Relaxed structures: amorphous SiO2/HfO2 with an oxide layer of 75% B and 25% Th

Each slab has the added oxide between SiO2 below and HfO2 above. Learned potentials melted, quenched and relaxed it. DFT then relaxed only its middle, for up to 12 steps.

A slab (B6Hf24O109Si24Th2), relaxed in r2SCAN:
165
Lattice="10.5 0 0 0 10.5 0 0 0 29" pbc="T T F"
O 0.076 7.246 5.155
O 2.615 6.814 5.33
O 3.907 4.44 5.735
O 7.717 6.801 5.684
O 5.443 2.107 5.821
O 1.752 9.341 5.796
O 6.523 4.466 5.872
Si 1.427 7.761 5.906
O 3.986 0.092 5.981
O 5.176 6.732 5.973
Si 9.23 7.217 6.084
Si 3.738 6.014 6.163
O 6.92 10.473 6.167
Si 5.208 3.607 6.298
O 9.103 8.836 6.269
Si 6.545 5.991 6.44
Si 5.449 0.635 6.501
Si 2.524 10.424 6.728
Si 8.323 10.082 6.937
O 1.488 1.186 6.954
O 9.348 0.839 7.139
O 9.539 5.99 7.128
O 10.342 3.313 7.168
O 1.266 7.563 7.523
Si 0.108 1.765 7.649
O 3.376 6.123 7.748
O 5.057 3.62 7.915
Si 10.142 4.735 7.948
O 5.37 0.556 8.12
O 6.45 5.825 8.09
O 2.964 9.984 8.247
O 7.96 9.428 8.364
Si 2.001 6.512 8.519
O 1.083 5.178 8.559
Si 5.653 4.68 8.978
Si 4.172 0.146 9.126
O 0.109 1.815 9.241
O 9.395 4.392 9.321
O 6.925 3.849 9.564
O 2.296 7.149 9.953
Si 7.983 9.813 9.969
O 4.734 9.403 10.079
O 4.654 4.786 10.249
O 6.952 0.572 10.289
O 3.584 0.935 10.421
Si 8.225 4.271 10.358
O 9.349 0.059 10.61
Si 9.996 1.549 10.695
O 7.77 8.38 10.673
O 8.513 2.617 11.06
O 8.079 5.629 11.179
Si 6.991 1.73 11.434
Si 3.96 10.08 11.377
O 5.774 2.741 11.522
Si 2.318 7.604 11.523
Si 4.569 3.857 11.644
O 0.608 2.037 11.688
O 2.638 9.202 11.68
O 3.162 3.104 11.81
Si 7.674 7.155 11.765
O 0.858 7.257 12.092
O 6.149 6.975 12.184
O 3.491 6.85 12.317
O 4.959 10.445 12.565
Si 1.907 2.456 12.65
O 7.141 0.975 12.844
O 8.827 7.48 12.85
O 4.925 4.806 12.893
B 6.259 10.313 13.007
Si 4.878 6.437 13.06
O 10.096 5.283 13.348
Si 10.304 6.88 13.287
O 2.312 1.129 13.452
O 1.398 3.76 13.457
O 6.847 9.256 13.487
B 0.095 4.077 13.714
O 0.202 0.044 13.847
B 1.553 0.07 14.105
O 9.768 3.106 14.189
O 4.891 7.071 14.523
O 0.18 7.544 14.663
Th 8.721 9.977 14.683
O 2.194 9.69 14.895
B 9.197 3.082 15.445
O 8.554 1.841 15.654
B 5.805 7.008 15.655
O 6.67 0.549 15.96
O 6.154 5.767 16.038
Th 2.004 7.663 16.086
O 6.197 8.215 16.182
B 7.299 1.715 16.347
O 9.26 4.085 16.301
O 2.634 5.684 16.27
O 9.25 9.359 16.544
O 6.917 2.704 17.175
Hf 5.875 9.764 17.485
Hf 6.018 4.631 17.741
O 3.939 8.667 17.654
O 4.269 3.498 17.751
O 0.708 6.319 17.879
O 1.09 8.855 17.914
O 4.407 0.654 18.046
O 0.976 3.713 17.997
O 0.932 0.863 18.097
Hf 2.725 4.796 18.146
Hf 9.751 4.846 18.123
O 7.841 5.701 18.18
O 4.519 5.975 18.184
O 7.808 0.335 18.251
Hf 9.74 10.125 18.333
Hf 2.651 10.13 18.514
O 6.279 8.517 19.035
O 9.383 3.271 19.32
O 9.466 8.516 19.446
Hf 7.706 1.977 19.53
Hf 4.448 2.249 19.479
Hf 0.883 2.327 19.52
O 6.208 3.433 19.504
Hf 4.414 7.444 19.496
Hf 0.872 7.467 19.543
Hf 7.807 7.168 19.574
O 2.699 3.364 19.747
O 2.553 6.135 19.839
O 2.667 8.67 19.901
O 2.636 0.914 20.039
O 9.649 0.878 20.022
O 9.697 6.058 19.988
O 6.036 0.937 20.087
O 6.086 6.239 20.111
O 0.863 2.048 21.672
O 4.354 2.048 21.672
O 7.86 2.043 21.67
O 0.867 7.295 21.653
O 4.35 7.296 21.654
O 7.86 7.29 21.651
O 7.862 10.016 21.848
O 0.862 4.766 21.865
O 4.362 4.767 21.865
O 7.861 4.761 21.856
O 0.864 10.02 21.855
O 4.36 10.02 21.855
Hf 6.112 0.633 22.147
Hf 9.613 0.633 22.148
Hf 2.611 5.883 22.143
Hf 6.112 5.878 22.139
Hf 9.612 5.877 22.139
Hf 2.612 0.639 22.152
Hf 0.863 8.543 23.239
Hf 4.36 8.545 23.24
Hf 7.862 8.542 23.235
Hf 0.861 3.296 23.259
Hf 4.361 3.297 23.259
Hf 7.861 3.294 23.255
O 2.611 2.001 23.635
O 6.112 1.998 23.625
O 9.611 1.996 23.627
O 6.11 7.249 23.605
O 9.613 7.246 23.607
O 2.61 7.251 23.618
O 2.611 4.446 23.678
O 6.115 4.443 23.677
O 9.608 4.441 23.677
O 2.612 9.693 23.671
O 6.114 9.689 23.666
O 9.61 9.686 23.665

A slab (B6Hf24O109Si24Th2), relaxed in r2SCAN:
165
Lattice="10.5 0 0 0 10.5 0 0 0 29" pbc="T T F"
O 3.533 9.895 5.326
O 1.272 0.677 5.415
O 3.287 2.171 5.382
O 3.229 7.18 5.676
O 9.991 2.781 5.769
Si 2.821 0.724 5.929
O 2.45 4.68 5.893
O 9.232 0.253 6.118
O 5.011 3.895 6.07
Si 0.002 1.269 6.176
O 7.404 2.807 6.226
Si 3.462 3.5 6.289
Si 3.416 8.642 6.357
Si 2.376 6.126 6.587
Si 8.826 3.444 6.697
O 0.836 6.633 6.749
O 8.62 5.064 6.796
Si 6.089 3.212 7.073
O 1.993 8.897 7.153
O 7.237 9.408 7.244
O 4.726 8.61 7.29
Si 8.752 9.887 7.418
O 3.221 0.674 7.535
O 6.768 6.92 7.489
O 9.786 8.64 7.59
O 0.48 1.343 7.736
Si 0.744 7.982 7.679
O 5.498 1.942 7.895
O 3.233 3.182 7.888
Si 7.53 5.58 7.912
Si 6.188 8.374 7.908
O 6.457 4.384 8.124
O 3.021 6.167 8.102
O 9.069 2.975 8.239
Si 3.953 1.817 8.437
O 8.807 0.345 8.737
Si 9.789 1.639 8.796
O 1.149 7.667 9.217
O 8.233 5.723 9.366
Si 2.496 6.801 9.518
O 6.076 8.541 9.499
O 3.73 1.466 9.982
O 10.473 1.85 10.239
O 3.664 7.661 10.234
O 2.027 5.626 10.488
Si 5.032 8.378 10.724
O 10.243 4.901 10.764
Si 8.63 5.026 10.775
B 1.076 4.772 10.954
O 6.014 1.752 11.055
O 7.918 3.591 11.097
Si 4.617 0.981 11.253
O 4.718 9.867 11.3
O 9.597 10.374 11.545
Si 10.49 1.237 11.741
O 1.621 3.774 11.74
O 5.78 7.463 11.838
O 8.122 6.046 11.929
Si 6.798 2.822 12.006
O 8.065 8.653 12.037
O 1.464 0.789 12.333
B 8.925 9.618 12.422
O 5.767 3.986 12.508
Si 7.275 7.298 12.459
O 3.946 1.469 12.682
O 9.891 2.225 12.827
Si 2.198 4.264 13.172
O 7.225 1.928 13.276
Si 2.487 1.384 13.433
O 3.731 4.705 13.377
O 1.277 5.558 13.509
B 4.962 4.117 13.603
O 0.095 8.014 13.825
O 9.111 9.856 13.797
O 2.052 2.872 14.035
O 7.136 7.145 14.085
O 2.687 7.647 14.203
Si 1.226 6.947 14.329
Hf 8.832 2.238 14.497
B 9.838 8.938 14.51
O 2.704 0.635 14.862
O 5.34 3.714 14.865
O 8.637 4.126 14.855
O 4.707 8.77 14.87
B 3.4 8.37 15.128
Hf 6.307 7.979 15.634
O 10.303 1.609 15.726
O 0.775 6.496 15.805
Th 5.204 1.632 15.917
O 9.784 8.992 15.864
O 7.292 2.102 16.012
O 7.454 9.461 16.244
O 2.859 8.615 16.329
Hf 1.561 1.487 16.446
Th 7.353 4.444 16.53
B 8.778 9.575 16.641
O 3.36 2.524 16.77
Si 10.25 6.05 16.925
O 8.631 6.511 16.974
O 5.727 6.652 16.975
O 10.232 4.48 17.2
O 4.848 10.311 17.709
O 5.522 3.315 17.753
O 9.101 10.113 17.817
O 1.541 10.48 17.763
O 1.388 2.522 18.228
O 0.144 6.926 18.248
Hf 3.083 9.134 18.185
O 8.244 3.379 18.438
O 3.224 7.016 18.467
Hf 3.277 3.325 18.706
Hf 10.28 3.469 19.042
Hf 5.266 6.707 19.018
O 6.897 8.182 19.04
O 6.945 5.517 19.132
Hf 8.536 6.887 19.09
Hf 0.049 10.184 19.211
Hf 6.075 10.049 19.288
O 1.731 4.697 19.368
O 6.855 1.31 19.521
Hf 6.528 3.229 19.465
Hf 1.592 6.666 19.602
O 1.635 8.773 19.588
O 4.052 1.872 19.73
O 4.413 4.916 19.698
O 4.494 8.698 19.745
O 9.875 1.536 19.768
O 9.526 5.241 19.859
O 9.432 8.562 19.859
O 0.331 3.329 21.398
O 5.579 3.334 21.382
O 0.331 6.831 21.399
O 5.58 6.836 21.378
O 0.329 10.327 21.396
O 5.578 10.337 21.381
O 3.053 3.334 21.58
O 8.305 3.337 21.587
O 3.05 6.834 21.576
O 8.307 6.839 21.587
O 3.051 10.331 21.577
O 8.303 10.34 21.588
Hf 4.17 1.583 21.863
Hf 9.421 1.587 21.883
Hf 4.169 5.086 21.863
Hf 9.422 5.087 21.883
Hf 4.169 8.584 21.86
Hf 9.421 8.589 21.881
Hf 1.59 3.33 22.977
Hf 6.831 3.338 22.97
Hf 1.589 6.832 22.977
Hf 6.831 6.838 22.967
Hf 1.589 10.329 22.976
Hf 6.83 10.339 22.97
O 5.54 1.59 23.338
O 5.538 5.091 23.337
O 5.538 8.588 23.334
O 0.298 1.581 23.351
O 2.74 1.58 23.395
O 7.981 1.59 23.405
O 0.294 5.079 23.356
O 2.737 5.085 23.395
O 7.978 5.089 23.4
O 0.294 8.587 23.355
O 2.738 8.579 23.395
O 7.978 8.59 23.401

A slab (B6Hf24O109Si24Th2), relaxed in r2SCAN:
165
Lattice="10.5 0 0 0 10.5 0 0 0 29" pbc="T T F"
O 6.418 1.572 5.35
O 6.151 4.342 5.376
O 4.098 6.416 5.351
O 1.29 6.825 5.395
O 8.534 3.008 5.523
O 9.166 7.465 5.495
O 7.341 9.453 5.657
O 0.769 2.7 5.922
Si 6.956 3.012 5.919
O 6.619 6.899 5.927
O 4.811 10.078 5.915
O 10.021 4.987 5.985
Si 5.498 5.743 5.983
Si 6.309 0.128 6.109
Si 10.364 6.546 6.125
Si 2.75 7.057 6.09
Si 7.791 7.989 6.21
Si 9.867 3.431 6.33
O 2.774 8.665 6.321
O 2.642 0.963 6.38
Si 3.431 10.082 6.744
Si 2.055 2.389 6.878
O 3.116 3.634 6.899
O 5.06 5.32 7.49
O 2.64 6.227 7.484
O 6.863 2.955 7.553
O 6.517 0.387 7.694
O 10.346 6.828 7.736
Si 3.524 4.917 7.843
O 8.091 8.083 7.818
O 9.66 3.035 7.905
O 1.585 2.335 8.436
O 3.594 10.123 8.35
Si 6.589 1.735 8.58
Si 9.029 7.041 8.657
O 8.13 5.674 8.831
Si 0.194 2.766 9.124
O 5.209 2.105 9.329
O 3.521 4.624 9.415
O 7.674 1.427 9.734
O 9.544 7.956 9.849
Si 3.174 9.929 9.931
O 0.338 4.131 9.97
O 10.31 1.588 10.167
O 1.579 9.615 10.22
Si 7.561 5.522 10.43
O 5.993 5.139 10.472
O 3.944 8.663 10.671
O 3.539 0.786 10.768
Si 4.408 4.827 10.753
Si 4.745 1.872 10.868
Si 8.631 8.313 11.121
O 7.637 9.582 11.06
Si 7.477 0.71 11.178
O 8.521 4.451 11.17
O 7.737 6.958 11.267
Si 10.157 4.402 11.431
O 4.35 3.341 11.476
O 3.711 6.109 11.506
O 5.993 1.165 11.68
Si 0.941 9.378 11.716
Si 10.206 1.553 11.796
Si 3.542 7.684 11.924
O 0.24 5.752 12.012
O 9.942 8.673 12.092
O 8.663 1.172 12.171
O 0.719 0.379 12.31
O 10.489 3.055 12.331
O 1.979 8.219 12.33
O 4.347 7.854 13.304
Th 0.245 6.903 13.938
O 6.803 7.805 14.214
O 5.116 5.541 14.259
O 9.395 5.19 14.418
Si 5.318 7.129 14.422
O 6.76 3.963 14.627
O 0.592 9.012 14.748
B 7.484 2.877 14.963
O 8.838 2.919 15.041
B 5.496 4.417 14.983
B 9.569 4.074 15.094
O 6.891 1.666 15.258
O 1.522 5.795 15.376
B 10.096 9.071 15.638
O 4.754 3.825 15.93
O 9.46 7.79 15.918
O 5.069 7.559 15.975
Th 7.166 9.052 15.979
O 0.056 4.021 16.123
O 9.406 10.188 16.085
O 5.356 0.214 16.175
B 6.039 1.391 16.282
B 0.886 5.157 16.338
O 6.017 2.003 17.523
O 0.773 5.555 17.657
O 5.93 5.496 17.82
O 0.622 1.9 17.892
O 3.407 5.468 17.897
O 0.505 8.937 17.914
O 5.902 8.929 17.898
O 3.487 1.916 17.968
O 8.634 1.954 17.95
Hf 4.657 3.782 17.97
O 8.742 5.412 17.986
O 8.41 8.829 17.98
O 3.368 8.96 17.96
Hf 4.67 7.151 18.089
Hf 4.545 0.127 18.195
Hf 9.937 0.235 18.177
Hf 9.897 3.59 18.229
Hf 9.838 7.234 18.214
Hf 2.041 1.947 19.405
Hf 7.261 1.955 19.424
Hf 7.242 5.424 19.389
Hf 2.091 5.46 19.434
Hf 1.953 8.92 19.419
O 6.101 3.631 19.485
Hf 7.167 8.925 19.538
O 6.066 0.272 19.564
O 0.86 3.76 19.579
O 0.821 7.123 19.622
O 0.876 0.188 19.661
O 6.074 7.171 19.652
O 8.635 0.165 19.848
O 3.383 3.726 19.833
O 3.38 7.177 19.848
O 3.359 0.18 19.898
O 8.624 3.655 19.891
O 8.619 7.204 19.888
O 2.234 1.937 21.549
O 2.234 5.44 21.549
O 2.234 8.937 21.549
O 7.484 1.937 21.552
O 7.484 5.438 21.551
O 7.484 8.936 21.551
O 4.763 1.937 21.747
O 4.763 5.436 21.746
O 10.011 5.434 21.75
O 4.762 8.937 21.746
O 10.012 8.935 21.748
O 10.011 1.935 21.751
Hf 3.651 0.188 22.033
Hf 8.901 0.183 22.036
Hf 3.651 3.687 22.032
Hf 8.899 3.684 22.037
Hf 3.65 7.186 22.032
Hf 8.899 7.184 22.037
Hf 0.987 1.934 23.136
Hf 6.236 1.935 23.137
Hf 0.987 5.434 23.136
Hf 6.237 5.436 23.137
Hf 0.988 8.933 23.135
Hf 6.235 8.936 23.136
O 2.284 0.186 23.506
O 7.533 0.185 23.509
O 2.282 3.686 23.505
O 7.532 3.687 23.51
O 2.283 7.187 23.508
O 7.533 7.187 23.511
O 5.091 0.187 23.558
O 10.342 0.183 23.562
O 5.091 3.687 23.56
O 10.342 3.684 23.564
O 5.092 7.187 23.558
O 10.343 7.184 23.561

A slab (B6Hf24O109Si24Th2), relaxed in r2SCAN:
165
Lattice="10.5 0 0 0 10.5 0 0 0 29" pbc="T T F"
O 2.559 4.74 5.233
O 4.433 6.752 5.247
O 5.259 4.156 5.303
O 10.474 4.151 5.57
Si 4.066 5.213 5.681
O 2.59 8.597 5.68
O 5.133 9.379 5.743
O 5.955 1.586 5.788
O 7.864 3.404 5.981
O 10.284 9.016 5.958
Si 4.122 8.143 6.086
Si 6.244 3.152 6.167
Si 1.242 4.993 6.185
O 0.971 6.608 6.216
O 7.634 10.082 6.244
Si 6.064 0.06 6.401
Si 1.165 8.214 6.387
Si 9.262 3.897 6.645
Si 8.955 9.348 6.883
O 3.843 5.244 7.28
O 9.126 5.378 7.287
O 8.441 7.936 7.457
O 5.896 3.523 7.713
O 1.379 4.453 7.736
O 4.256 7.725 7.684
O 5.434 0.229 7.901
O 9.848 2.943 7.859
O 1.408 8.662 7.92
O 6.817 6.023 8.061
Si 8.358 6.497 8.137
O 9.446 10.3 8.097
Si 3.867 6.323 8.474
Si 0.545 3.571 8.834
Si 6.134 4.733 8.774
O 7.457 1.437 9.061
Si 8.567 0.248 9.345
Si 6.242 0.34 9.304
O 2.489 6.692 9.272
Si 1.805 8.183 9.379
O 4.854 5.5 9.479
O 1.436 2.452 9.61
O 7.351 9.636 9.579
O 8.913 6.542 9.661
O 7.081 4.096 9.891
O 10.454 4.492 10.022
O 2.894 9.107 10.14
O 0.422 8.382 10.216
O 9.504 0.614 10.587
O 5.405 0.549 10.672
Si 9.648 5.651 10.809
Si 1.649 2.176 11.206
Si 7.414 3.937 11.45
O 2.232 0.708 11.525
Si 2.713 9.668 11.651
O 8.046 2.494 11.774
O 2.725 3.266 11.796
O 8.526 5.045 11.809
O 0.127 6.487 11.803
Si 0.219 8.111 11.815
Si 9.356 1.569 11.902
O 0.238 2.386 11.984
O 6.009 4.095 12.217
Si 5.497 10.46 12.204
O 4.162 9.531 12.375
O 9.359 8.637 12.515
O 1.575 8.788 12.453
O 6.92 9.749 12.518
B 3.046 3.317 13.107
O 9.147 0.619 13.168
O 5.251 1.182 13.269
B 5.38 4.529 13.316
Si 8.378 9.691 13.292
O 4.064 4.111 13.602
O 2.325 2.589 14.023
O 5.901 5.261 14.327
B 5.157 0.945 14.619
O 8.187 9.44 14.87
O 5.601 10.342 15.239
O 7.543 1.766 15.332
O 4.453 1.904 15.369
Si 2.831 1.978 15.435
O 2.715 5.856 15.453
O 1.975 0.642 15.697
B 7.984 2.965 15.842
O 9.311 3.239 15.915
Th 4.646 4.829 16.065
Hf 7.28 0.064 16.265
B 1.786 9.941 16.401
B 1.996 6.192 16.535
O 2.645 3.058 16.649
O 7.016 3.703 16.551
O 0.729 6.64 16.738
O 2.82 9.099 16.663
O 0.507 9.694 16.849
Th 10.487 2.469 17.608
O 2.804 6.059 17.736
O 8.274 9.228 17.658
Hf 10.274 8.062 17.832
O 5.863 1.119 17.896
O 8.483 1.274 17.881
O 5.387 6.499 17.907
O 5.364 9.092 18.018
O 8.616 6.729 18.141
O 4.922 3.734 18.177
Hf 3.586 8.09 18.206
O 1.86 1.159 18.434
Hf 6.957 2.794 18.429
Hf 6.936 7.932 18.518
O 8.958 3.707 18.717
Hf 3.101 2.849 18.759
O 1.285 3.941 18.808
O 1.585 8.092 18.884
Hf 5.29 0.114 19.556
Hf 8.63 0.125 19.621
Hf 1.836 5.741 19.61
O 10.108 9.246 19.582
O 3.462 9.596 19.618
Hf 5.13 5.32 19.66
Hf 8.615 5.4 19.661
Hf 1.471 10.188 19.727
O 6.824 4.251 19.836
O 6.982 9.395 19.953
O 10.369 1.267 20.052
O 7.015 1.502 20.138
O 3.855 1.616 20.105
O 3.379 4.364 20.072
O 10.441 6.317 20.059
O 6.917 6.697 20.132
O 3.626 6.858 20.074
O 1.737 0.286 21.764
O 5.235 0.287 21.764
O 8.739 0.287 21.764
O 1.736 5.537 21.762
O 5.237 5.538 21.763
O 8.738 5.537 21.761
O 1.737 2.812 21.956
O 5.237 2.812 21.958
O 8.734 2.813 21.956
O 1.736 8.064 21.954
O 5.237 8.064 21.957
O 8.736 8.063 21.956
Hf 3.486 1.697 22.247
Hf 6.986 1.698 22.247
Hf 10.485 1.697 22.246
Hf 3.486 6.949 22.245
Hf 6.986 6.949 22.245
Hf 10.486 6.948 22.244
Hf 1.737 4.283 23.345
Hf 5.237 4.284 23.346
Hf 8.736 4.284 23.346
Hf 1.737 9.533 23.346
Hf 5.237 9.534 23.347
Hf 8.738 9.533 23.347
O 3.486 0.327 23.722
O 6.986 0.326 23.721
O 10.487 0.328 23.721
O 3.485 5.578 23.719
O 6.988 5.577 23.719
O 10.485 5.578 23.719
O 3.486 3.136 23.772
O 6.986 3.136 23.774
O 10.486 3.136 23.769
O 3.486 8.386 23.771
O 6.987 8.385 23.773
O 10.487 8.385 23.77

A slab (B6Hf24O109Si24Th2), relaxed in r2SCAN:
165
Lattice="10.5 0 0 0 10.5 0 0 0 29" pbc="T T F"
O 8.712 0.802 5.303
O 0.924 1.578 5.417
O 3.571 0.845 5.47
O 9.361 3.34 5.545
O 3.072 6.178 5.458
O 2.744 3.464 5.558
O 8.337 8.736 5.744
O 6.132 10.405 5.701
Si 9.87 1.815 5.882
O 0.664 5.128 5.866
O 4.128 8.732 5.928
Si 2.43 1.911 5.987
O 8.807 6.131 5.954
Si 7.721 10.218 6.046
Si 2.249 4.91 6.107
Si 4.583 10.281 6.228
Si 9.651 4.77 6.288
Si 3.612 7.319 6.515
Si 8.448 7.494 6.784
O 4.711 6.505 7.393
O 9.931 1.533 7.486
O 7.008 7.413 7.478
O 2.352 7.602 7.524
O 2.51 1.845 7.614
O 2.392 4.998 7.732
O 7.852 10.403 7.659
O 4.439 0.126 7.831
O 9.295 4.494 7.861
O 9.434 7.773 8.062
O 7.606 2.42 8.155
O 6.715 4.896 8.243
Si 8.604 1.15 8.34
Si 6.062 6.389 8.253
Si 3.667 1.329 8.632
Si 7.96 3.932 8.613
Si 2.115 6.365 8.563
O 4.771 2.489 9.008
O 0.662 6.336 9.225
Si 9.938 7.321 9.523
O 3.189 6.451 9.745
O 8.885 0.831 9.844
O 5.918 6.874 9.779
O 3.305 0.644 10.087
O 8.353 3.832 10.176
Si 4.467 3.269 10.486
O 8.843 6.594 10.479
O 10.431 8.518 10.471
O 2.945 3.799 10.68
O 5.447 4.516 10.786
O 0.438 3.989 10.9
O 0.641 0.338 10.997
O 2.438 8.495 11.103
Si 5.616 6.088 11.155
Si 9.586 0.756 11.265
Si 2.932 6.954 11.263
Si 1.038 9.283 11.349
Si 9.44 3.671 11.36
Si 4.004 0.693 11.586
O 4.661 2.178 11.67
Si 1.801 4.285 11.745
O 1.883 5.927 11.947
O 4.383 6.767 11.943
O 5.288 10.24 11.888
O 9.425 2.191 11.995
Si 8.442 6.228 11.995
O 8.741 10.172 12.103
O 6.861 6.292 12.164
O 8.998 4.785 12.46
O 2.855 0.457 12.716
O 1.015 9.385 12.978
B 5.7 9.784 13.132
O 1.807 3.584 13.188
O 9.086 7.247 13.154
B 8.238 10.328 13.373
B 1.767 10.465 13.391
O 6.961 9.94 13.638
O 4.764 9.194 13.887
O 9.029 0.365 14.331
B 9.263 6.772 14.352
O 1.301 0.634 14.489
O 2.984 7.814 14.537
B 4.094 8.571 14.88
Si 10.318 0.321 15.317
Th 1.844 3.086 15.395
O 9.354 6.204 15.433
O 4.073 2.948 15.67
O 1.526 5.273 15.833
O 10.393 1.761 16.088
O 10.353 9.422 16.061
B 4.774 3.979 16.233
O 4.355 5.327 16.178
Hf 2.782 6.794 16.215
O 4.403 8.588 16.204
O 5.853 3.738 17.076
O 1.249 7.417 17.52
O 1.166 3.414 17.684
Th 10.3 5.486 17.662
O 6.209 0.208 17.918
O 9.015 3.589 17.925
O 9 0.24 18.033
O 1.049 0.26 18.022
O 3.73 0.294 17.97
O 3.676 7.045 18.05
O 6.185 7.218 18.021
O 9.05 7.374 17.977
Hf 10.314 9.071 18.121
Hf 4.981 1.919 18.233
O 3.779 3.689 18.235
Hf 5.081 9.019 18.191
Hf 10.314 1.883 18.271
Hf 5.04 5.483 18.319
O 1.31 5.471 19.428
Hf 2.412 0.209 19.511
Hf 7.635 0.218 19.477
O 6.549 2.162 19.459
O 6.595 5.274 19.531
Hf 7.695 7.259 19.47
Hf 2.344 3.689 19.557
Hf 7.88 3.727 19.572
Hf 2.361 7.228 19.567
O 1.241 8.901 19.676
O 6.533 8.991 19.712
O 1.254 1.988 19.806
O 9.08 5.481 19.915
O 3.809 8.946 19.879
O 9.043 9.005 19.94
O 3.843 1.882 19.975
O 9.068 1.956 19.995
O 3.839 5.51 20.02
O 2.672 0.219 21.637
O 7.924 0.213 21.635
O 2.673 3.707 21.628
O 7.927 3.725 21.627
O 2.678 7.196 21.633
O 7.93 7.224 21.626
O 5.197 0.217 21.831
O 10.451 0.215 21.841
O 5.202 3.716 21.815
O 10.45 3.718 21.829
O 5.203 7.212 21.817
O 10.457 7.219 21.826
Hf 4.081 1.967 22.117
Hf 9.338 1.968 22.12
Hf 4.082 5.462 22.111
Hf 9.337 5.471 22.113
Hf 4.089 8.961 22.115
Hf 9.337 8.965 22.124
Hf 1.422 0.214 23.225
Hf 6.669 0.217 23.215
Hf 1.421 3.714 23.216
Hf 6.666 3.72 23.207
Hf 1.421 7.21 23.218
Hf 6.671 7.215 23.208
O 0.271 1.968 23.65
O 2.711 1.967 23.593
O 5.519 1.973 23.64
O 7.957 1.974 23.581
O 0.268 5.468 23.645
O 2.711 5.453 23.587
O 5.516 5.467 23.637
O 7.958 5.474 23.578
O 2.713 8.957 23.581
O 5.522 8.963 23.639
O 7.961 8.966 23.591
O 0.273 8.96 23.655

A slab (B6Hf24O109Si24Th2), relaxed in r2SCAN:
165
Lattice="10.5 0 0 0 10.5 0 0 0 29" pbc="T T F"
O 4.519 5.859 5.242
O 4.384 8.617 5.343
O 6.736 7.377 5.381
O 4.951 3.143 5.576
O 8.844 5.83 5.719
O 5.227 0.574 5.778
Si 5.155 7.275 5.765
O 8.979 3.137 5.918
O 2.621 10.382 6.031
O 0.638 4.596 6.175
Si 4.517 4.554 6.233
Si 4.161 9.939 6.25
Si 8.043 7.101 6.316
O 8.569 0.456 6.424
Si 9.541 4.578 6.435
O 9.036 8.365 6.378
O 1.422 2.11 6.486
Si 5.426 1.963 6.593
Si 8.461 1.982 6.94
O 3.075 4.313 6.926
Si 1.624 3.633 7.04
Si 1.598 0.597 7.066
O 6.899 2.22 7.159
Si 9.264 9.726 7.214
O 5.689 4.797 7.34
O 0.322 10.137 7.259
O 5.017 7.252 7.391
O 7.51 6.721 7.813
O 4.508 1.939 7.947
O 4.37 9.854 7.89
O 9.303 4.631 8.068
Si 6.006 6.187 8.112
O 9.339 2.092 8.321
O 2.257 0.732 8.545
O 1.1 3.578 8.593
Si 3.866 0.668 8.731
O 8.564 9.489 8.681
Si 10.008 3.449 8.953
O 5.397 6.166 9.614
O 4.679 3.338 10.129
O 0.286 8.462 10.092
Si 9.273 9.155 10.163
O 4.246 0.728 10.296
O 9.932 3.732 10.527
O 3.008 7.451 10.472
O 0.771 5.986 10.58
Si 4.476 6.762 10.816
Si 1.356 7.463 10.874
O 8.162 8.188 10.875
O 9.45 0.036 11.022
Si 4.95 1.982 11.063
O 2.067 3.828 11.105
Si 3.642 3.911 11.258
Si 0.614 4.55 11.313
O 6.408 1.5 11.483
O 5.544 7.626 11.664
O 4.057 5.424 11.753
Si 7.062 8.114 12.083
O 4.103 2.71 12.311
O 1.303 7.769 12.443
Si 9.734 0.708 12.485
O 0.081 2.043 12.62
O 6.808 9.6 12.617
Si 6.824 0.689 12.855
O 0.303 4.708 12.88
O 8.333 1.117 13.206
O 7.654 7.143 13.222
O 10.397 10.06 13.425
O 5.852 1.1 14.024
B 8.611 6.562 14.03
Si 0.952 7.462 14.014
Hf 0.394 3.251 14.228
O 9.861 7.124 14.174
O 6.055 4.512 14.284
B 0.921 10.109 14.335
O 2.345 3.006 14.42
Th 3.853 5.1 14.486
O 1.956 6.316 14.539
O 1.424 0.872 14.661
O 8.279 5.437 14.742
O 1.35 8.889 14.78
B 2.522 1.694 14.949
O 4.756 7.181 15.029
B 7.177 4.636 15.056
B 4.363 8.22 15.628
O 3.569 1.363 15.662
Th 5.645 1.992 16.011
O 0.021 3.651 16.087
O 7.249 3.842 16.19
O 3.973 9.262 16.195
B 8.924 0.081 16.331
O 4.1 4.006 16.25
O 7.663 0.125 16.372
O 10.164 10.466 16.453
O 1.992 5.41 17.895
O 9.005 5.426 17.93
O 5.564 0.323 17.965
O 1.999 8.204 17.985
O 8.979 8.527 18.011
O 2.027 0.176 18.109
O 2.001 2.944 18.095
O 5.55 2.919 18.061
Hf 0.218 4.16 18.082
O 5.547 5.42 18.061
O 5.611 8.287 18.061
Hf 0.41 9.459 18.246
Hf 3.709 4.3 18.28
Hf 3.768 9.552 18.324
O 8.944 2.76 18.395
Hf 7.309 4.307 18.354
Hf 7.205 9.536 18.384
O 10.381 0.579 19.442
O 7.74 0.736 19.485
Hf 2.022 1.632 19.531
Hf 1.982 6.802 19.462
Hf 5.511 6.853 19.507
Hf 9.058 6.881 19.452
Hf 5.586 1.676 19.601
Si 9.205 1.752 19.721
O 0.24 5.729 19.673
O 3.732 5.77 19.74
O 3.827 0.522 19.764
O 7.328 5.852 19.76
O 0.272 8.298 19.927
O 3.769 8.292 19.922
O 0.173 2.908 20.014
O 3.792 3.015 19.956
O 7.262 8.375 19.997
O 7.055 3.171 20.062
O 2.012 1.89 21.634
O 5.504 1.888 21.635
O 8.998 1.887 21.636
O 2.008 7.146 21.609
O 5.501 7.141 21.613
O 9 7.143 21.61
O 2.008 4.416 21.819
O 5.504 4.414 21.829
O 9.004 4.413 21.825
O 2.01 9.673 21.807
O 5.513 9.671 21.81
O 9.008 9.671 21.808
Hf 0.257 3.302 22.117
Hf 3.755 3.298 22.121
Hf 7.253 3.3 22.122
Hf 0.259 8.556 22.087
Hf 3.76 8.554 22.089
Hf 7.258 8.553 22.092
Hf 2.011 0.632 23.211
Hf 5.511 0.632 23.214
Hf 9.009 0.632 23.213
Hf 2.007 5.894 23.198
Hf 5.504 5.894 23.205
Hf 9.005 5.894 23.2
O 0.258 1.927 23.587
O 3.757 1.926 23.596
O 7.253 1.928 23.597
O 0.258 4.747 23.634
O 3.752 4.744 23.642
O 7.256 4.747 23.64
O 0.255 7.186 23.559
O 3.753 7.186 23.567
O 7.253 7.186 23.568
O 0.26 9.984 23.625
O 3.762 9.982 23.625
O 7.262 9.983 23.631
